Relaxed structures from a DFT study of interstitial O near the interface of amorphous SiO2 on amorphous InGaZnO4

They can include metastable forms and reference structures, such as a clean host or a free molecule. Learned potentials proposed many of the starting structures, and made any amorphous part.

A periodic cell (Ga20In20O151Si35Zn20), relaxed in r2SCAN:
246
Lattice="11 0 0 0 11 0 0 0 26.3236" pbc="T T T"
O 6.853 4.603 0.023
O 4.576 10.323 0.043
Si 9.806 10.117 0.171
O 10.099 0.64 0.429
O 6.675 1.945 0.415
Zn 8.887 2.08 0.586
O 4.612 3.805 0.559
O 1.654 7.357 0.563
Ga 6.017 0.276 0.7
O 2.193 2.459 0.724
Zn 0.403 5.809 0.662
O 8.227 9.802 0.78
O 1.987 10.383 0.801
In 5.381 5.848 0.961
O 9.496 6.157 0.993
O 6.529 7.585 1.127
O 10.423 8.998 1.15
In 8.573 7.772 1.748
Zn 2.998 3.866 1.976
Ga 1.115 8.671 1.956
In 1.88 0.976 2.203
O 9.064 3.195 2.153
O 1.052 4.689 2.195
O 6.063 10.793 2.443
O 4.309 5.41 2.703
Zn 4.696 9.359 2.715
O 2.849 8.471 2.844
Ga 10.692 3.573 2.881
O 0.157 7.447 3.138
O 6.014 2.836 3.162
O 0.812 10.236 3.208
O 3.548 10.947 3.303
O 0.469 1.995 3.36
O 3.15 2.547 3.457
Zn 7.876 2.492 3.474
O 8.246 8.586 3.612
Ga 5.567 4.501 3.793
Zn 3.722 6.992 3.811
Zn 7.45 10.315 3.812
O 7.029 5.611 3.908
Zn 0.859 5.839 3.942
In 5.055 1.208 4.024
O 8.598 0.837 4.224
Ga 2.325 9.875 4.203
O 5.21 8.216 4.281
O 10.378 4.495 4.513
In 10.681 0.576 4.686
In 10.035 8.143 4.736
Zn 6.905 7.411 4.833
O 2.472 6.113 4.967
Ga 2.582 2.211 5.186
O 6.211 10.879 5.252
O 1.804 0.546 5.432
In 8.418 4.944 5.38
O 4.796 4.56 5.463
O 7.324 3.139 5.573
O 2.717 8.984 5.723
O 8.624 6.973 5.8
O 10.58 9.804 5.769
O 4.283 1.877 5.931
Zn 5.099 9.306 5.995
O 0.23 6.973 6.112
O 10.141 1.838 6.326
O 1.89 3.55 6.304
Zn 10.885 3.638 6.349
Ga 3.202 4.963 6.323
In 7.957 1.221 6.354
Ga 1.933 7.506 6.521
Ga 5.681 3.497 6.742
O 6.252 7.932 6.969
O 9.47 4.778 7.287
In 2.049 10.469 7.283
O 3.063 6.383 7.468
Ga 10.05 6.615 7.516
O 8.197 10.504 7.505
O 6.175 1.818 7.612
Zn 10.07 9.803 7.637
O 4.291 10.145 7.583
Ga 4.539 0.969 7.686
O 6.626 4.907 7.657
O 4.037 3.888 7.911
Ga 7.55 8.823 7.906
O 2.777 1.255 8.239
O 1.594 8.601 8.175
O 9.243 8.101 8.286
Zn 10.387 1.638 8.355
Zn 5.681 6.606 8.372
O 8.525 2.222 8.463
Ga 2.413 3.031 8.454
O 0.349 10.976 8.464
Ga 7.992 4.028 8.602
O 0.574 3.237 8.759
O 0.394 6.137 8.79
Ga 6.87 1.458 9.41
In 2.306 6.961 9.412
O 4.372 7.633 9.505
O 6.872 9.075 9.619
O 5.073 0.712 9.695
Ga 10.795 4.661 9.675
Zn 4.865 4.105 9.85
In 4.794 9.61 9.758
O 6.651 3.294 9.922
O 8.961 4.913 9.928
Zn 0.943 9.651 9.986
O 3.149 3.047 10.251
O 6.282 6.086 10.425
O 3.493 5.562 10.589
O 2.862 10.12 10.736
O 10.328 10.338 10.845
O 7.701 0.698 10.873
In 8.388 9.619 10.914
In 3.158 1.129 10.954
O 1.395 8.012 11.089
Ga 7.935 5.853 11.213
O 0.548 4.978 11.336
Ga 4.787 6.737 11.322
O 9.779 2.543 11.409
Zn 2.379 4.272 11.536
O 8.967 7.31 11.659
Ga 10.579 0.914 11.802
In 7.745 2.679 11.806
O 1.28 1.608 11.944
O 4.772 8.508 12.043
O 5.716 2.526 12.346
In 0.147 6.916 12.346
Zn 10.574 3.851 12.62
O 7.618 4.66 12.588
In 2.701 8.946 12.723
O 7.583 9.476 12.833
O 3.609 1.12 13.04
O 4.576 5.733 13.084
O 9.928 0.077 13.385
O 2.192 6.879 13.39
Si 5.111 1.548 13.527
O 2.46 4.181 13.465
Ga 5.76 9.209 13.529
O 5.933 0.143 13.639
O 10.231 5.517 13.642
Zn 8.513 7.895 13.556
Zn 7.912 0.226 13.67
O 10.409 8.408 13.677
O 1.369 10.183 13.749
In 5.964 4.23 13.897
Si 3.12 5.637 13.898
In 1.901 2.034 13.966
O 8.214 2.116 13.995
O 10.857 2.695 14.143
Si 10.831 9.906 14.123
O 6.636 7.763 14.404
O 4.073 9.227 14.505
O 5.102 2.54 14.778
Si 9.459 2.558 14.966
Si 9.751 5.466 15.185
O 8.648 6.662 15.41
O 9.081 4.038 15.527
O 6.355 5.306 15.543
O 3.417 5.667 15.489
Si 6.993 6.742 15.627
O 10.347 10.041 15.681
O 2.135 2.051 15.94
O 0.031 5.699 16.128
Si 4.043 9.712 16.07
O 9.701 1.557 16.207
O 5.367 10.619 16.255
O 2.731 10.541 16.495
O 7.883 10.763 16.485
Si 9.488 0.013 16.64
Si 3.584 5.135 17.015
Si 2.47 1.036 17.115
O 4.396 3.763 17.067
O 6.641 7.419 17.05
O 4.212 8.487 17.099
Si 6.493 0.201 17.234
O 6.313 1.803 17.38
O 2.084 4.961 17.629
Si 0.567 5.516 17.628
Si 4.965 2.542 17.928
Si 5.248 7.522 17.877
O 3.786 1.434 17.997
O 4.437 6.135 17.973
O 1.249 0.998 18.174
O 9.934 10.762 18.163
O 0.541 6.998 18.29
O 10.578 4.541 18.473
O 6.407 10.558 18.72
Si 10.919 0.728 19.017
O 10.043 2.066 19.285
O 5.716 8.097 19.33
O 5.366 3.095 19.409
O 2.571 8.105 19.62
Si 10.329 3.577 19.747
Si 1.123 7.381 19.732
Si 5.835 9.626 19.901
O 0.322 0.041 20.413
O 3.127 4.044 20.375
O 4.31 9.961 20.362
O 0.13 8.401 20.503
Si 4.702 3.864 20.646
O 1.304 6.026 20.586
O 0.657 3.496 20.653
O 9.118 4.138 20.694
O 5.28 5.368 20.862
Si 3.302 8.817 20.887
Si 1.772 4.562 21.059
O 6.72 9.823 21.234
Si 0.583 9.739 21.313
O 2.142 9.559 21.739
O 4.024 7.641 21.756
O 4.929 3.028 22.014
Si 5.01 6.401 22.076
Si 8.804 3.993 22.274
O 6.467 6.981 22.436
O 7.512 3.065 22.511
O 1.938 4.642 22.655
O 10.752 9.9 22.666
Si 6.679 10.38 22.776
O 6.043 0.867 22.878
O 8.9 8.057 22.918
Si 6.083 2.465 22.99
O 10.129 3.447 23.019
O 8.522 5.432 23.03
Si 7.837 6.899 23.25
O 8.244 10.584 23.187
O 4.373 5.54 23.326
Si 9.414 9.516 23.439
O 5.902 9.378 23.752
Si 2.918 5.011 23.866
O 5.768 2.943 24.514
Si 10.511 3.456 24.599
O 2.304 6.303 24.646
O 0.682 2.384 24.846
O 2.953 3.655 24.774
O 7.532 6.947 24.853
O 9.807 9.511 25.005
O 2.837 0.866 25.069
O 2.727 9.028 25.054
O 10.83 4.942 25.222
O 9.074 3.158 25.337
Si 2.197 2.348 25.423
In 6.007 8.428 25.534
In 8.678 5.284 25.672
Si 2.716 7.499 25.654
Si 3.001 10.436 25.861
Si 5.925 3.271 26.092
O 4.288 7.212 26.058
O 7.239 10.164 26.097

A periodic cell (Ga20In20O151Si35Zn20, charge +1, net moment 1 μB), relaxed in r2SCAN:
246
Lattice="11 0 0 0 11 0 0 0 26.3236" pbc="T T T"
O 4.802 10.41 0.014
O 7.696 9.987 0.069
Si 9.38 10.095 0.094
O 6.817 1.891 0.365
O 9.821 0.541 0.548
O 1.57 7.46 0.496
Zn 8.903 2.149 0.624
O 4.662 3.606 0.573
Zn 0.471 5.755 0.575
Ga 6.389 0.155 0.736
O 2.114 2.513 0.77
In 5.276 5.67 0.812
O 2.146 10.423 0.829
O 9.558 6.001 0.978
O 10.057 9.013 1.144
O 5.99 8.374 1.343
O 6.704 7.106 1.562
Ga 0.941 8.71 1.905
Zn 2.983 3.841 2.026
In 8.835 7.534 2.048
In 1.921 0.968 2.226
O 9.094 3.228 2.215
O 1.078 4.75 2.232
O 6.211 10.94 2.524
O 4.31 5.355 2.663
Zn 4.878 9.321 2.72
Ga 10.728 3.604 2.912
O 2.593 8.343 2.881
O 10.87 7.465 3.117
O 6.062 2.861 3.21
O 0.78 10.253 3.168
O 3.635 10.796 3.296
O 0.528 2.036 3.407
O 3.204 2.452 3.44
Zn 7.902 2.441 3.471
Zn 3.69 6.966 3.717
Ga 5.607 4.533 3.789
O 8.197 8.555 3.753
Zn 0.811 5.929 3.93
Zn 7.474 10.311 3.91
In 5.075 1.189 3.987
O 7.074 5.619 4.005
Ga 2.328 9.767 4.124
O 8.628 0.834 4.296
O 5.146 8.17 4.315
O 10.396 4.525 4.552
In 10.711 0.608 4.716
O 2.441 6.134 4.947
Zn 6.857 7.388 4.92
In 9.984 8.199 4.893
Ga 2.611 2.209 5.181
O 6.187 10.88 5.309
O 1.834 0.561 5.414
In 8.443 4.919 5.429
O 4.801 4.588 5.453
O 7.317 3.138 5.665
O 2.719 9.007 5.731
O 10.704 9.834 5.835
O 4.326 1.904 5.934
O 8.636 6.951 5.95
Zn 5.037 9.303 5.984
O 0.229 6.982 6.144
O 1.916 3.547 6.296
Ga 3.198 4.988 6.285
In 7.938 1.226 6.398
O 10.133 1.863 6.364
Zn 10.911 3.649 6.367
Ga 1.94 7.522 6.511
Ga 5.666 3.487 6.734
O 6.24 7.932 6.957
In 2.046 10.482 7.25
O 9.459 4.745 7.344
O 8.26 10.46 7.416
O 3.056 6.386 7.459
Ga 10.02 6.615 7.548
Ga 4.563 0.966 7.649
O 4.293 10.153 7.611
O 6.176 1.823 7.711
O 6.586 4.878 7.735
Zn 10.11 9.813 7.703
O 4.033 3.899 7.895
Ga 7.556 8.827 7.867
O 1.59 8.613 8.181
O 2.819 1.256 8.273
Zn 10.389 1.652 8.357
Ga 2.417 3.043 8.42
Zn 5.668 6.615 8.355
O 9.238 8.118 8.37
O 0.396 0.018 8.479
O 8.51 2.186 8.576
Ga 7.994 4.007 8.615
O 0.583 3.246 8.737
O 0.365 6.134 8.817
In 2.289 6.951 9.399
O 4.357 7.652 9.488
Ga 6.852 1.459 9.55
O 6.87 9.172 9.565
Ga 10.799 4.636 9.704
O 5.096 0.701 9.812
Zn 4.855 4.129 9.773
In 4.787 9.619 9.763
O 6.624 3.302 10.032
O 8.952 4.881 9.967
Zn 0.957 9.631 9.958
O 3.139 3.063 10.236
O 6.316 6.191 10.401
O 3.537 5.566 10.55
O 2.845 10.099 10.738
O 10.274 10.299 10.73
In 3.096 1.119 10.828
In 8.433 9.409 10.867
O 7.748 0.78 11.079
O 1.398 8.011 11.094
Ga 7.95 5.919 11.17
O 0.615 4.989 11.321
Ga 4.787 6.78 11.279
O 9.891 2.629 11.387
Ga 10.487 0.895 11.646
Zn 2.473 4.286 11.557
O 9.008 7.342 11.638
In 7.878 2.858 11.814
O 1.236 1.452 11.872
O 4.762 8.526 12.04
In 0.182 6.891 12.351
O 5.741 2.632 12.498
O 7.598 4.794 12.591
Zn 10.887 3.797 12.69
In 2.692 8.971 12.707
O 7.534 9.403 12.759
O 3.602 1.099 12.945
O 4.538 5.813 13.069
Zn 7.876 0.288 13.238
O 9.906 0.063 13.273
O 2.169 6.973 13.44
Si 5.067 1.478 13.481
O 2.397 4.275 13.45
Ga 5.746 9.183 13.539
O 5.925 0.131 13.617
O 10.277 5.481 13.62
Zn 8.517 7.908 13.588
O 10.422 8.418 13.645
In 5.95 4.41 13.835
O 1.332 10.258 13.812
In 1.724 1.491 13.937
O 8.22 2.124 13.888
Si 3.074 5.69 13.899
Si 10.758 9.926 14.098
O 10.886 2.589 14.179
O 6.628 7.79 14.474
O 4.032 9.263 14.494
O 5.126 2.597 14.673
Si 9.428 2.525 14.915
Si 9.768 5.438 15.153
O 8.661 6.646 15.355
O 9.071 4.017 15.451
O 3.436 5.691 15.48
O 6.365 5.302 15.557
O 10.255 10.063 15.636
Si 7.018 6.738 15.661
O 2.37 1.87 15.783
O 0.017 5.659 16.131
Si 4.021 9.665 16.09
O 9.577 1.547 16.182
O 5.293 10.65 16.246
O 7.816 10.701 16.546
Si 9.402 0.008 16.637
O 2.697 10.419 16.626
O 4.384 3.708 16.976
Si 3.581 5.101 16.986
O 4.285 8.399 17.037
Si 2.482 0.979 17.105
O 6.703 7.339 17.12
Si 6.433 0.181 17.248
O 6.262 1.789 17.368
O 2.082 4.895 17.59
Si 0.574 5.484 17.627
Si 4.927 2.537 17.935
Si 5.273 7.45 17.893
O 1.168 1.113 18.033
O 3.745 1.43 18.035
O 4.45 6.065 17.969
O 9.92 10.788 18.142
O 0.603 6.976 18.257
O 10.575 4.546 18.499
O 6.318 10.542 18.724
Si 10.909 0.771 18.973
O 10.019 2.086 19.315
O 5.689 8.058 19.341
O 5.325 3.152 19.38
O 2.6 8.073 19.638
Si 1.134 7.379 19.715
Si 10.31 3.598 19.787
Si 5.819 9.584 19.914
O 0.415 0.059 20.322
O 3.099 4.088 20.378
O 0.128 8.43 20.42
O 4.317 9.934 20.421
Si 4.673 3.899 20.642
O 1.258 6.041 20.608
O 0.643 3.505 20.685
O 9.111 4.189 20.739
O 5.266 5.391 20.878
Si 3.294 8.794 20.924
Si 1.748 4.584 21.086
Si 0.58 9.756 21.25
O 6.768 9.755 21.203
O 2.114 9.538 21.741
O 4.007 7.632 21.813
O 4.907 3.04 21.989
Si 5.001 6.398 22.115
Si 8.792 4.022 22.321
O 7.488 3.106 22.532
O 6.459 6.966 22.481
O 10.701 9.927 22.567
O 6.053 0.857 22.7
O 1.93 4.659 22.681
Si 6.704 10.382 22.715
Si 6.064 2.439 22.937
O 8.878 8.06 22.945
O 10.125 3.449 23.027
O 8.504 5.44 23.161
O 8.244 10.605 23.184
Si 7.806 6.93 23.326
O 4.371 5.528 23.359
Si 9.418 9.531 23.418
O 5.923 9.414 23.723
Si 2.893 5.069 23.893
O 5.718 2.782 24.486
Si 10.566 3.45 24.591
O 2.299 6.405 24.618
O 0.731 2.361 24.83
O 2.925 3.761 24.867
O 7.483 7.018 24.935
O 9.85 9.539 24.967
O 2.972 0.957 25.149
O 2.903 9.1 25.1
O 10.911 4.941 25.172
O 9.143 3.177 25.359
Si 2.227 2.396 25.47
In 6.031 8.584 25.538
In 8.68 5.273 25.631
Si 2.741 7.566 25.66
Si 3.185 10.512 25.909
Si 5.963 3.139 26.041
O 4.305 7.165 26.053
O 6.817 4.545 26.19

A periodic cell (Ga20In20O151Si35Zn20, charge +2), relaxed in r2SCAN:
246
Lattice="11 0 0 0 11 0 0 0 26.3236" pbc="T T T"
O 4.789 10.384 0.026
O 7.676 9.981 0.083
Si 9.36 10.09 0.105
O 6.811 1.889 0.377
O 1.576 7.46 0.5
O 9.787 0.541 0.57
Zn 8.887 2.16 0.639
O 4.66 3.606 0.565
Zn 0.474 5.751 0.56
Ga 6.372 0.158 0.729
O 2.124 2.514 0.758
In 5.269 5.662 0.784
O 2.132 10.41 0.826
O 9.554 5.985 0.971
O 10.055 9.023 1.158
O 6.019 8.362 1.365
O 6.699 7.099 1.572
Ga 0.968 8.724 1.882
Zn 2.986 3.841 2.015
In 8.857 7.522 2.042
In 1.921 0.977 2.209
O 9.076 3.227 2.235
O 1.077 4.747 2.224
O 6.187 10.921 2.517
O 4.31 5.365 2.65
Zn 4.832 9.318 2.689
Ga 10.723 3.61 2.902
O 2.662 8.374 2.855
O 10.908 7.471 3.105
O 6.053 2.865 3.191
O 0.787 10.241 3.166
O 3.637 10.811 3.299
O 0.507 2.026 3.373
O 3.189 2.451 3.436
Zn 7.895 2.477 3.523
Zn 3.703 6.965 3.721
O 8.209 8.559 3.734
Ga 5.601 4.538 3.774
Zn 0.821 5.919 3.919
Zn 7.476 10.309 3.871
In 5.08 1.197 3.983
O 7.064 5.628 4.01
Ga 2.334 9.781 4.124
O 8.623 0.828 4.299
O 5.164 8.184 4.312
O 10.397 4.524 4.546
In 10.718 0.603 4.688
O 2.449 6.138 4.944
Zn 6.873 7.398 4.931
In 10.002 8.207 4.869
Ga 2.618 2.203 5.186
O 6.218 10.871 5.291
O 1.826 0.552 5.399
O 4.797 4.57 5.439
In 8.437 4.924 5.44
O 7.341 3.12 5.615
O 2.699 9.005 5.724
O 10.647 9.858 5.838
O 4.328 1.885 5.923
O 8.643 6.959 5.916
Zn 5.061 9.303 5.983
O 0.235 7.001 6.128
O 1.921 3.549 6.287
Ga 3.205 4.981 6.289
In 7.953 1.211 6.393
O 10.168 1.846 6.364
Zn 10.923 3.656 6.351
Ga 1.949 7.51 6.497
Ga 5.673 3.484 6.72
O 6.257 7.931 6.964
In 2.042 10.481 7.244
O 9.495 4.759 7.332
O 3.067 6.392 7.451
Ga 10.034 6.626 7.53
O 8.204 10.498 7.535
O 6.182 1.812 7.647
O 4.296 10.136 7.582
Ga 4.554 0.955 7.669
O 6.627 4.89 7.664
Zn 10.07 9.83 7.695
O 4.051 3.904 7.902
Ga 7.55 8.816 7.925
O 2.792 1.255 8.221
O 1.597 8.635 8.196
O 9.256 8.124 8.334
Zn 10.402 1.67 8.368
Ga 2.439 3.038 8.44
Zn 5.667 6.584 8.354
O 0.366 0.01 8.506
O 8.54 2.211 8.497
Ga 7.99 4.018 8.619
O 0.6 3.25 8.756
O 0.392 6.156 8.791
Ga 6.858 1.438 9.439
In 2.304 6.959 9.398
O 4.374 7.618 9.492
O 6.868 9.061 9.636
O 5.077 0.686 9.72
Ga 10.792 4.672 9.657
Zn 4.881 4.117 9.83
In 4.787 9.592 9.764
O 8.956 4.91 9.946
O 6.661 3.27 9.952
Zn 0.949 9.629 9.961
O 3.173 3.043 10.242
O 6.256 6.049 10.426
O 3.466 5.567 10.578
O 2.846 10.107 10.728
O 10.334 10.316 10.823
O 7.719 0.677 10.905
In 3.149 1.117 10.921
In 8.403 9.541 10.932
O 1.372 8.02 11.08
Ga 7.917 5.856 11.21
O 0.538 4.975 11.327
Ga 4.768 6.727 11.319
O 9.798 2.528 11.395
Zn 2.373 4.26 11.514
O 8.932 7.329 11.665
Ga 10.588 0.893 11.792
In 7.774 2.689 11.82
O 1.282 1.597 11.926
O 4.76 8.501 12.036
O 5.736 2.512 12.369
In 0.152 6.91 12.356
Zn 10.599 3.845 12.613
O 7.617 4.664 12.592
In 2.689 8.954 12.726
O 7.58 9.463 12.866
O 3.61 1.088 13.011
O 4.553 5.714 13.066
O 9.899 0.05 13.352
O 2.433 4.165 13.443
O 2.18 6.873 13.368
Si 5.099 1.511 13.514
Ga 5.728 9.182 13.541
O 5.934 0.121 13.645
O 10.232 5.507 13.632
Zn 8.504 7.878 13.594
Zn 7.906 0.21 13.694
O 10.397 8.402 13.677
O 1.343 10.199 13.736
In 5.95 4.245 13.872
Si 3.096 5.62 13.886
In 1.896 2.009 13.951
O 8.202 2.097 13.987
O 10.841 2.672 14.116
Si 10.812 9.902 14.129
O 6.602 7.715 14.368
O 4.044 9.229 14.499
O 5.073 2.543 14.739
Si 9.449 2.554 14.959
Si 9.745 5.461 15.179
O 8.626 6.657 15.371
O 9.062 4.035 15.495
O 6.35 5.272 15.537
O 3.401 5.645 15.47
Si 6.969 6.717 15.618
O 10.325 10.054 15.678
O 2.157 2.036 15.918
O 0.005 5.698 16.134
Si 4.013 9.703 16.079
O 9.698 1.565 16.198
O 5.34 10.611 16.24
O 7.862 10.784 16.427
O 2.7 10.531 16.505
Si 9.464 0.027 16.643
O 4.382 3.736 17.03
Si 3.556 5.104 17
O 6.609 7.404 17.023
Si 2.442 1.029 17.126
O 4.187 8.464 17.081
Si 6.476 0.19 17.215
O 6.276 1.789 17.369
O 2.056 4.91 17.599
Si 0.557 5.518 17.636
Si 4.938 2.537 17.935
O 4.411 6.107 17.949
Si 5.217 7.497 17.866
O 3.752 1.433 18.009
O 1.189 1.031 18.141
O 9.882 10.804 18.173
O 0.605 7.011 18.26
O 10.545 4.588 18.5
O 6.431 10.519 18.681
Si 10.874 0.775 19.028
O 10.007 2.119 19.304
O 5.708 8.066 19.306
O 5.341 3.121 19.396
O 2.624 8.109 19.616
Si 1.165 7.403 19.711
Si 10.295 3.629 19.782
Si 5.872 9.591 19.875
O 0.301 0.084 20.412
O 3.099 4.051 20.371
O 0.166 8.442 20.441
O 4.368 9.965 20.364
Si 4.676 3.887 20.639
O 1.314 6.056 20.587
O 0.63 3.534 20.674
O 9.102 4.214 20.748
O 5.244 5.394 20.86
Si 3.332 8.841 20.886
Si 1.759 4.589 21.069
O 6.803 9.748 21.18
Si 0.601 9.765 21.281
O 2.164 9.611 21.697
O 4.034 7.675 21.786
O 4.911 3.049 22.002
Si 4.998 6.415 22.088
Si 8.793 4.027 22.327
O 7.492 3.115 22.544
O 6.466 6.957 22.464
O 10.781 9.856 22.646
O 6.086 0.856 22.674
O 1.93 4.666 22.668
Si 6.746 10.384 22.687
Si 6.071 2.434 22.931
O 10.124 3.446 23.03
O 8.881 8.051 22.957
O 8.293 10.607 23.143
O 8.504 5.438 23.192
O 4.365 5.557 23.343
Si 7.798 6.93 23.328
Si 9.44 9.515 23.425
O 5.969 9.427 23.711
Si 2.898 5.067 23.875
O 5.721 2.755 24.487
Si 10.571 3.438 24.59
O 2.302 6.385 24.638
O 0.738 2.352 24.826
O 2.938 3.752 24.845
O 7.463 7.018 24.939
O 9.823 9.527 24.988
O 2.892 9.094 25.09
O 2.977 0.948 25.152
O 10.911 4.932 25.17
O 9.153 3.164 25.371
Si 2.237 2.394 25.455
In 6.029 8.587 25.521
In 8.681 5.268 25.605
Si 2.742 7.562 25.655
Si 3.175 10.501 25.902
Si 5.963 3.132 26.033
O 4.313 7.187 26.06
O 6.82 4.537 26.183

A periodic cell (Ga20In20O151Si35Zn20, net moment 2 μB), relaxed in r2SCAN:
246
Lattice="11 0 0 0 11 0 0 0 26.3236" pbc="T T T"
O 7.635 9.927 0.023
O 5.778 1.747 0.281
O 6.857 4.338 0.269
O 4.619 10.049 0.303
O 4.436 4.057 0.383
O 1.529 7.428 0.547
Zn 9.258 1.977 0.616
Zn 0.417 5.778 0.553
O 2.163 2.441 0.699
O 1.968 10.326 0.841
Ga 6.588 0.271 0.869
In 5.46 5.837 0.982
O 9.531 6.095 0.987
O 6.637 7.534 1.198
O 9.992 9.143 1.181
O 8.152 0.906 1.705
Ga 0.943 8.787 1.845
Zn 3.054 3.911 1.894
In 8.639 7.647 1.9
O 9.285 3.334 1.984
In 1.961 0.998 2.207
O 1.169 4.783 2.176
Zn 4.564 9.414 2.404
O 6.047 10.725 2.54
O 4.401 5.413 2.745
O 2.758 8.451 2.807
Ga 10.83 3.662 2.868
Zn 7.99 2.342 3.081
O 10.992 7.535 3.065
O 6.146 2.864 3.232
O 0.76 10.257 3.198
O 0.501 2.024 3.318
O 3.527 10.952 3.307
O 3.212 2.579 3.403
Zn 3.785 7.031 3.748
O 8.222 8.628 3.695
Ga 5.663 4.526 3.828
Zn 0.906 5.996 3.827
Zn 7.505 10.403 3.823
O 7.101 5.683 3.905
In 5.092 1.217 3.96
Ga 2.314 9.803 4.112
O 5.19 8.302 4.229
O 8.635 0.935 4.359
O 10.456 4.568 4.495
In 10.715 0.651 4.705
Zn 6.881 7.467 4.842
In 10.023 8.238 4.782
O 2.476 6.217 4.935
Ga 2.623 2.266 5.136
In 8.491 4.966 5.328
O 6.259 10.969 5.294
O 1.793 0.639 5.418
O 4.837 4.651 5.48
O 2.674 9.06 5.715
O 7.316 3.29 5.764
O 10.599 9.889 5.819
O 4.309 1.913 5.881
O 8.657 6.992 5.854
Zn 5.103 9.376 5.908
O 0.234 7.062 6.113
O 1.934 3.612 6.253
Zn 10.945 3.734 6.344
Ga 3.209 5.035 6.27
In 7.919 1.324 6.36
O 10.177 1.936 6.362
Ga 1.942 7.558 6.49
Ga 5.704 3.612 6.793
O 6.26 8.002 6.923
In 2.04 10.541 7.232
O 9.488 4.825 7.306
O 3.037 6.428 7.452
Ga 10.007 6.695 7.483
O 4.311 10.19 7.533
Ga 4.549 1.013 7.594
O 8.179 10.613 7.559
O 6.155 1.885 7.665
Zn 10.045 9.912 7.669
O 6.583 4.999 7.803
O 4.043 3.954 7.908
Ga 7.538 8.909 7.869
O 2.808 1.298 8.225
O 1.622 8.697 8.204
Zn 10.398 1.736 8.349
O 9.234 8.197 8.295
Zn 5.694 6.697 8.372
O 0.358 0.077 8.477
O 8.54 2.273 8.493
Ga 2.454 3.078 8.452
Ga 8.011 4.081 8.598
O 0.617 3.318 8.738
O 0.362 6.243 8.789
Ga 6.859 1.47 9.431
In 2.304 6.996 9.395
O 4.373 7.663 9.495
Ga 10.803 4.738 9.642
O 6.852 9.076 9.592
O 5.085 0.714 9.733
In 4.777 9.642 9.704
Zn 4.909 4.181 9.817
Zn 0.968 9.658 9.946
O 6.673 3.301 9.963
O 8.969 4.934 9.955
O 3.195 3.079 10.249
O 6.267 6.102 10.477
O 3.475 5.609 10.584
O 2.858 10.14 10.723
O 10.337 10.331 10.778
O 7.727 0.694 10.895
In 3.19 1.149 10.923
In 8.406 9.547 10.867
O 1.395 8.043 11.093
Ga 7.931 5.876 11.223
O 0.564 4.997 11.314
Ga 4.769 6.76 11.338
O 9.814 2.543 11.378
Zn 2.399 4.288 11.525
O 8.971 7.338 11.646
Ga 10.6 0.907 11.75
In 7.79 2.724 11.792
O 1.299 1.598 11.917
O 4.752 8.512 12.065
In 0.166 6.913 12.344
O 5.759 2.52 12.377
Zn 10.631 3.841 12.6
O 7.632 4.684 12.604
In 2.7 8.968 12.724
O 7.564 9.457 12.783
O 3.628 1.115 13.023
O 4.561 5.722 13.086
O 9.928 0.056 13.312
O 2.188 6.88 13.387
Zn 7.915 0.229 13.528
Si 5.123 1.526 13.528
O 2.44 4.174 13.457
Ga 5.751 9.198 13.543
O 10.235 5.506 13.619
Zn 8.521 7.911 13.563
O 5.942 0.128 13.663
O 10.417 8.407 13.661
O 1.364 10.206 13.754
O 8.219 2.093 13.948
In 5.972 4.254 13.884
Si 3.104 5.628 13.901
In 1.896 1.992 13.951
O 10.854 2.669 14.124
Si 10.821 9.912 14.103
O 6.667 7.786 14.428
O 4.068 9.224 14.519
O 5.106 2.553 14.757
Si 9.449 2.534 14.939
Si 9.754 5.437 15.164
O 8.665 6.645 15.408
O 9.055 4.016 15.478
O 6.352 5.318 15.536
O 3.408 5.659 15.489
Si 7.012 6.743 15.644
O 10.297 10.044 15.642
O 2.124 1.993 15.926
O 0.043 5.614 16.104
Si 4.037 9.685 16.094
O 9.665 1.54 16.188
O 5.35 10.605 16.286
O 2.714 10.494 16.522
O 7.859 10.732 16.547
Si 9.458 10.999 16.64
O 4.4 3.737 17.029
Si 3.591 5.114 17.011
Si 2.454 0.998 17.123
O 6.659 7.399 17.074
O 4.221 8.445 17.099
Si 6.471 0.179 17.281
O 6.297 1.786 17.391
O 2.096 4.918 17.626
Si 0.568 5.446 17.614
Si 4.945 2.528 17.927
Si 5.257 7.496 17.898
O 3.77 1.418 17.987
O 4.454 6.101 17.972
O 9.951 10.724 18.142
O 1.245 0.974 18.192
O 0.515 6.933 18.254
O 10.589 4.464 18.455
O 6.359 10.557 18.774
Si 10.912 0.683 19.029
O 10.031 2.016 19.29
O 5.708 8.084 19.349
O 5.314 3.094 19.399
O 2.529 8.042 19.597
Si 10.328 3.527 19.749
Si 1.079 7.322 19.704
Si 5.775 9.611 19.945
O 4.229 9.915 20.345
O 0.072 8.35 20.438
O 0.285 10.985 20.426
O 3.099 4.018 20.479
O 1.25 5.976 20.572
O 0.647 3.445 20.668
Si 4.683 3.822 20.677
O 9.12 4.098 20.683
O 5.269 5.322 20.879
Si 3.242 8.753 20.876
Si 1.724 4.538 21.116
Si 0.519 9.657 21.299
O 6.6 9.824 21.311
O 3.975 7.586 21.738
O 2.072 9.47 21.733
O 4.953 2.931 21.994
Si 4.948 6.346 22.092
Si 8.787 3.882 22.256
O 7.549 2.873 22.415
O 6.38 6.918 22.513
O 10.665 9.747 22.641
O 1.822 4.681 22.717
O 8.803 7.864 22.832
Si 6.622 10.326 22.878
Si 6.106 2.429 23.008
O 10.121 3.359 23.007
O 8.406 5.266 23.039
O 6.028 0.825 23.067
O 8.209 10.426 23.236
O 4.285 5.473 23.307
Si 7.754 6.734 23.301
Si 9.337 9.29 23.392
Si 2.877 4.918 23.91
O 5.865 9.318 23.862
O 5.872 3.158 24.44
Si 10.531 3.364 24.575
O 2.969 3.468 24.655
O 0.7 2.275 24.824
O 2.342 6.145 24.846
O 7.481 6.768 24.909
O 9.699 9.097 24.954
O 2.756 8.955 25.088
O 2.928 0.742 25.172
O 10.82 4.845 25.209
Si 2.22 2.217 25.405
O 9.116 3.033 25.358
Si 2.732 7.45 25.74
In 6.071 8.488 25.689
In 8.613 5.106 25.788
Si 3.102 10.306 25.968
O 9.914 0.452 26.134
Si 5.716 3.241 26.062
O 4.288 7.217 26.21
Si 9.318 9.97 26.265
